Relaxed structures from a DFT study of Mn at the Σ9 (114)[1-10] symmetric tilt grain boundary in fcc Cu

They can include metastable forms and reference structures, such as a clean host or a free molecule. Learned potentials proposed many of the starting structures, and made any amorphous part.

A slab (Cu215Mn, net moment 4.6 μB), relaxed in r2SCAN with the first 32 atoms held:
216
Lattice="10.1135 0 0 5.0567 10.727 0 0 0 35.8" pbc="T T F"
Cu 0.633 1.252 16.306
Cu 3.161 1.252 16.306
Cu 5.69 1.252 16.306
Cu 8.218 1.252 16.306
Cu 4.426 5.955 16.878
Cu 6.954 5.955 16.878
Cu 9.482 5.955 16.878
Cu 12.01 5.955 16.878
Cu 6.954 10.02 17.302
Cu 9.482 10.02 17.302
Cu 12.01 10.02 17.302
Cu 14.539 10.02 17.302
Cu 1.897 2.639 17.849
Cu 4.426 2.639 17.849
Cu 6.954 2.639 17.849
Cu 9.482 2.639 17.849
Cu 5.69 8.003 17.95
Cu 8.218 8.003 17.95
Cu 10.746 8.003 17.95
Cu 13.274 8.003 17.95
Cu 3.161 4.656 18.496
Cu 5.69 4.656 18.496
Cu 8.218 4.656 18.496
Cu 10.746 4.656 18.496
Cu 0.633 0.592 18.92
Cu 3.161 0.592 18.92
Cu 5.69 0.592 18.92
Cu 8.218 0.592 18.92
Cu 4.426 6.616 19.492
Cu 6.954 6.616 19.492
Cu 9.482 6.616 19.492
Cu 12.01 6.616 19.492
Cu 5.681 8.278 6.5
Cu 8.21 8.277 6.5
Cu 10.738 8.277 6.5
Cu 13.267 8.278 6.5
Cu 4.418 6.105 6.949
Cu 6.946 6.105 6.949
Cu 9.474 6.105 6.949
Cu 12.002 6.105 6.949
Cu 6.946 10.294 7.475
Cu 9.474 10.294 7.475
Cu 12.002 10.294 7.475
Cu 14.531 10.294 7.475
Cu 3.152 4.061 7.903
Cu 5.681 4.061 7.903
Cu 8.209 4.061 7.903
Cu 10.737 4.061 7.903
Cu 4.417 8.009 8.54
Cu 6.945 8.009 8.54
Cu 9.474 8.009 8.54
Cu 12.002 8.009 8.54
Cu 3.152 1.515 8.579
Cu 5.681 1.515 8.58
Cu 8.209 1.515 8.579
Cu 10.737 1.515 8.579
Cu 4.416 5.664 9.336
Cu 6.944 5.664 9.336
Cu 9.473 5.664 9.336
Cu 12.001 5.664 9.336
Cu 5.683 9.897 9.589
Cu 8.211 9.897 9.589
Cu 10.74 9.897 9.589
Cu 13.268 9.897 9.589
Cu 1.889 3.264 9.945
Cu 4.417 3.264 9.945
Cu 6.945 3.264 9.945
Cu 9.474 3.264 9.945
Cu 5.682 7.437 10.585
Cu 8.21 7.437 10.585
Cu 10.739 7.437 10.585
Cu 13.267 7.437 10.585
Cu 1.893 0.964 10.774
Cu 4.421 0.964 10.774
Cu 6.95 0.964 10.774
Cu 9.478 0.964 10.774
Cu 3.155 5.005 11.398
Cu 5.683 5.005 11.398
Cu 8.211 5.005 11.398
Cu 10.74 5.005 11.398
Cu 4.422 9.294 11.66
Cu 6.951 9.294 11.66
Cu 9.479 9.294 11.66
Cu 12.007 9.294 11.661
Cu 3.16 2.7 12.143
Cu 5.688 2.7 12.143
Cu 8.217 2.7 12.143
Cu 10.745 2.7 12.143
Cu 4.423 6.779 12.631
Cu 6.951 6.779 12.631
Cu 9.48 6.779 12.631
Cu 12.008 6.779 12.631
Cu 0.633 0.368 12.875
Cu 3.162 0.368 12.876
Cu 5.69 0.368 12.876
Cu 8.219 0.368 12.876
Cu 4.425 4.416 13.567
Cu 6.954 4.416 13.567
Cu 9.482 4.416 13.567
Cu 12.01 4.416 13.567
Cu 5.69 8.623 13.688
Cu 8.218 8.623 13.688
Cu 10.747 8.623 13.688
Cu 13.275 8.623 13.688
Cu 1.899 2.12 14.314
Cu 4.428 2.12 14.314
Cu 6.956 2.12 14.314
Cu 9.484 2.12 14.314
Cu 3.162 6.211 14.731
Cu 5.69 6.211 14.731
Cu 8.219 6.211 14.731
Cu 10.747 6.211 14.731
Cu 6.956 10.402 14.882
Cu 9.485 10.402 14.882
Cu 12.013 10.402 14.882
Cu 14.541 10.402 14.882
Cu 4.426 8.119 15.766
Cu 6.954 8.119 15.766
Cu 9.482 8.119 15.766
Cu 12.011 8.119 15.766
Cu 3.16 3.863 15.871
Cu 5.689 3.863 15.871
Cu 8.217 3.863 15.871
Cu 10.745 3.863 15.871
Cu 4.424 9.228 19.928
Cu 6.953 9.228 19.928
Cu 9.481 9.228 19.928
Cu 12.009 9.228 19.928
Cu 3.16 2.755 20.032
Cu 5.69 2.754 20.031
Cu 8.22 2.755 20.032
Cu 10.746 2.756 20.033
Cu 3.163 5.039 20.915
Cu 5.692 5.038 20.915
Cu 8.221 5.039 20.915
Cu 10.748 5.039 20.915
Cu 1.897 0.849 21.07
Cu 4.425 0.848 21.069
Cu 6.955 0.848 21.069
Cu 9.483 0.849 21.07
Cu 5.691 7.484 21.483
Cu 8.22 7.483 21.484
Cu 10.748 7.483 21.484
Cu 13.276 7.484 21.484
Cu 1.897 3.261 22.111
Cu 4.425 3.258 22.106
Cu 6.955 3.258 22.107
Cu 9.483 3.261 22.111
Cu 5.689 9.781 22.232
Cu 8.217 9.78 22.231
Cu 10.746 9.779 22.231
Cu 13.274 9.78 22.232
Cu 4.426 5.729 22.921
Cu 6.955 5.729 22.921
Cu 9.484 5.729 22.924
Cu 12.01 5.729 22.924
Cu 3.157 1.419 23.172
Cu 5.687 1.417 23.17
Cu 8.217 1.419 23.172
Cu 10.744 1.423 23.174
Cu 4.425 8.062 23.651
Cu 6.952 8.062 23.651
Cu 9.481 8.06 23.654
Cu 12.009 8.06 23.654
Cu 3.157 3.927 24.137
Cu 5.686 3.924 24.131
Cu 8.216 3.927 24.137
Cu 10.743 3.93 24.146
Cu 6.945 10.371 24.397
Cu 9.475 10.369 24.398
Cu 12.005 10.369 24.398
Cu 14.535 10.371 24.397
Cu 3.158 6.321 25.021
Cu 5.685 6.321 25.02
Cu 8.212 6.32 25.021
Cu 10.742 6.321 25.031
Cu 1.889 2.075 25.227
Cu 4.417 2.073 25.22
Cu 6.947 2.073 25.22
Cu 9.475 2.074 25.227
Cu 5.681 8.621 25.846
Cu 8.203 8.63 25.837
Cu 10.738 8.628 25.842
Cu 13.273 8.63 25.837
Cu 4.421 4.524 26.204
Cu 6.944 4.523 26.204
Cu 9.478 4.533 26.23
Cu 12 4.533 26.23
Cu 0.623 0.293 26.462
Cu 3.151 0.295 26.462
Cu 5.679 0.297 26.461
Cu 8.208 0.295 26.462
Cu 4.421 6.87 27.216
Cu 6.94 6.87 27.216
Cu 9.454 6.896 27.211
Cu 12.02 6.897 27.211
Cu 3.151 2.637 27.273
Cu 5.68 2.639 27.267
Cu 8.21 2.636 27.273
Cu 10.737 2.644 27.283
Cu 6.946 9.409 27.889
Cu 9.475 9.408 27.888
Cu 11.999 9.408 27.888
Cu 14.528 9.409 27.889
Cu 3.191 4.917 28.333
Cu 5.681 4.918 28.327
Cu 8.171 4.916 28.333
Mn 10.738 5.02 28.526
Cu 3.164 0.71 28.849
Cu 8.199 0.709 28.849
Cu 0.625 0.711 28.85
Cu 5.681 0.725 28.851
Cu 1.902 2.857 29.335
Cu 4.421 2.893 29.314
Cu 6.941 2.892 29.314
Cu 9.46 2.856 29.335

A slab (Cu215Mn, net moment 4.7 μB), relaxed in r2SCAN with the first 32 atoms held:
216
Lattice="10.1135 0 0 5.0567 10.727 0 0 0 35.8" pbc="T T F"
Cu 0.633 1.252 16.306
Cu 3.161 1.252 16.306
Cu 5.69 1.252 16.306
Cu 8.218 1.252 16.306
Cu 4.426 5.955 16.878
Cu 6.954 5.955 16.878
Cu 9.482 5.955 16.878
Cu 12.01 5.955 16.878
Cu 6.954 10.02 17.302
Cu 9.482 10.02 17.302
Cu 12.01 10.02 17.302
Cu 14.539 10.02 17.302
Cu 1.897 2.639 17.849
Cu 4.426 2.639 17.849
Cu 6.954 2.639 17.849
Cu 9.482 2.639 17.849
Cu 5.69 8.003 17.95
Cu 8.218 8.003 17.95
Cu 10.746 8.003 17.95
Cu 13.274 8.003 17.95
Cu 3.161 4.656 18.496
Cu 5.69 4.656 18.496
Cu 8.218 4.656 18.496
Cu 10.746 4.656 18.496
Cu 0.633 0.592 18.92
Cu 3.161 0.592 18.92
Cu 5.69 0.592 18.92
Cu 8.218 0.592 18.92
Cu 4.426 6.616 19.492
Cu 6.954 6.616 19.492
Cu 9.482 6.616 19.492
Cu 12.01 6.616 19.492
Mn 10.739 8.31 6.26
Cu 5.682 8.275 6.503
Cu 8.17 8.274 6.501
Cu 13.308 8.275 6.501
Cu 9.465 6.086 6.937
Cu 12.014 6.087 6.937
Cu 4.423 6.097 6.952
Cu 6.942 6.096 6.952
Cu 6.942 10.296 7.479
Cu 9.467 10.311 7.473
Cu 12.01 10.311 7.472
Cu 14.535 10.296 7.479
Cu 3.157 4.048 7.907
Cu 8.205 4.047 7.908
Cu 5.681 4.054 7.907
Cu 10.738 4.056 7.902
Cu 9.484 8.01 8.509
Cu 11.993 8.011 8.509
Cu 3.148 1.518 8.586
Cu 5.681 1.516 8.578
Cu 8.214 1.518 8.586
Cu 10.738 1.517 8.583
Cu 4.423 8.006 8.552
Cu 6.94 8.005 8.552
Cu 4.415 5.659 9.338
Cu 6.945 5.659 9.339
Cu 9.471 5.665 9.329
Cu 12.003 5.665 9.329
Cu 5.683 9.898 9.593
Cu 8.211 9.891 9.589
Cu 10.74 9.89 9.58
Cu 13.268 9.892 9.589
Cu 1.888 3.268 9.949
Cu 9.475 3.267 9.949
Cu 4.418 3.261 9.952
Cu 6.945 3.26 9.952
Cu 5.682 7.431 10.594
Cu 8.213 7.436 10.58
Cu 10.739 7.439 10.568
Cu 13.265 7.437 10.58
Cu 1.895 0.963 10.774
Cu 4.423 0.958 10.771
Cu 6.949 0.958 10.772
Cu 9.477 0.963 10.775
Cu 3.154 5.006 11.398
Cu 5.683 5.002 11.401
Cu 8.213 5.005 11.399
Cu 10.74 5.009 11.395
Cu 4.421 9.291 11.661
Cu 6.952 9.291 11.661
Cu 9.481 9.291 11.661
Cu 12.006 9.291 11.661
Cu 3.161 2.699 12.144
Cu 5.689 2.696 12.146
Cu 8.216 2.699 12.144
Cu 10.745 2.701 12.142
Cu 4.422 6.778 12.633
Cu 6.953 6.778 12.633
Cu 9.482 6.783 12.624
Cu 12.006 6.783 12.624
Cu 0.634 0.367 12.873
Cu 3.162 0.367 12.875
Cu 5.69 0.366 12.875
Cu 8.218 0.367 12.875
Cu 4.425 4.415 13.568
Cu 6.955 4.415 13.568
Cu 9.483 4.417 13.565
Cu 12.01 4.417 13.566
Cu 5.69 8.621 13.688
Cu 8.219 8.622 13.69
Cu 10.747 8.623 13.691
Cu 13.275 8.622 13.69
Cu 1.899 2.12 14.313
Cu 4.427 2.119 14.315
Cu 6.956 2.119 14.315
Cu 9.485 2.12 14.313
Cu 3.16 6.212 14.73
Cu 5.69 6.21 14.731
Cu 8.22 6.212 14.729
Cu 10.747 6.213 14.729
Cu 6.956 10.402 14.882
Cu 9.485 10.402 14.882
Cu 12.013 10.402 14.882
Cu 14.542 10.402 14.882
Cu 4.426 8.118 15.767
Cu 6.954 8.118 15.767
Cu 9.482 8.119 15.767
Cu 12.011 8.118 15.767
Cu 3.16 3.864 15.871
Cu 5.689 3.863 15.871
Cu 8.217 3.864 15.87
Cu 10.746 3.864 15.87
Cu 4.424 9.228 19.927
Cu 6.953 9.228 19.927
Cu 9.481 9.227 19.927
Cu 12.01 9.227 19.927
Cu 3.162 2.756 20.033
Cu 5.69 2.756 20.033
Cu 8.218 2.755 20.033
Cu 10.747 2.755 20.033
Cu 3.164 5.04 20.916
Cu 5.692 5.039 20.916
Cu 8.221 5.039 20.916
Cu 10.749 5.04 20.916
Cu 1.898 0.848 21.067
Cu 4.426 0.848 21.067
Cu 6.955 0.848 21.067
Cu 9.483 0.848 21.067
Cu 5.692 7.484 21.484
Cu 8.22 7.484 21.484
Cu 10.748 7.484 21.484
Cu 13.277 7.484 21.484
Cu 1.898 3.26 22.11
Cu 4.426 3.26 22.11
Cu 6.955 3.26 22.11
Cu 9.483 3.26 22.11
Cu 5.69 9.78 22.231
Cu 8.218 9.78 22.231
Cu 10.746 9.78 22.231
Cu 13.275 9.78 22.231
Cu 4.426 5.732 22.923
Cu 6.955 5.732 22.923
Cu 9.483 5.732 22.923
Cu 12.011 5.732 22.922
Cu 3.159 1.417 23.167
Cu 5.687 1.417 23.167
Cu 8.216 1.416 23.167
Cu 10.744 1.417 23.167
Cu 4.424 8.064 23.655
Cu 6.953 8.064 23.655
Cu 9.481 8.064 23.655
Cu 12.009 8.064 23.655
Cu 3.158 3.931 24.138
Cu 5.687 3.931 24.138
Cu 8.215 3.931 24.138
Cu 10.743 3.931 24.138
Cu 6.947 10.369 24.4
Cu 9.476 10.369 24.4
Cu 12.004 10.369 24.4
Cu 14.532 10.369 24.4
Cu 3.157 6.328 25.024
Cu 5.686 6.328 25.024
Cu 8.214 6.328 25.024
Cu 10.742 6.328 25.023
Cu 1.89 2.074 25.213
Cu 4.418 2.075 25.213
Cu 6.946 2.074 25.213
Cu 9.475 2.074 25.213
Cu 5.681 8.628 25.853
Cu 8.21 8.628 25.853
Cu 10.738 8.628 25.853
Cu 13.266 8.628 25.853
Cu 4.419 4.534 26.209
Cu 6.947 4.534 26.209
Cu 9.476 4.534 26.209
Cu 12.004 4.534 26.209
Cu 0.623 0.301 26.462
Cu 3.152 0.301 26.462
Cu 5.68 0.301 26.461
Cu 8.208 0.301 26.462
Cu 4.417 6.879 27.219
Cu 6.945 6.879 27.219
Cu 9.473 6.879 27.218
Cu 12.002 6.879 27.218
Cu 3.153 2.647 27.258
Cu 5.681 2.647 27.258
Cu 8.21 2.647 27.258
Cu 10.738 2.647 27.258
Cu 6.945 9.425 27.895
Cu 9.473 9.425 27.895
Cu 12.002 9.425 27.894
Cu 14.53 9.425 27.895
Cu 3.153 4.931 28.323
Cu 5.681 4.931 28.323
Cu 8.21 4.931 28.323
Cu 10.738 4.931 28.323
Cu 0.625 0.743 28.849
Cu 3.154 0.743 28.849
Cu 5.682 0.743 28.849
Cu 8.21 0.743 28.849
Cu 1.889 2.915 29.298
Cu 4.417 2.915 29.298
Cu 6.946 2.915 29.298
Cu 9.474 2.915 29.298
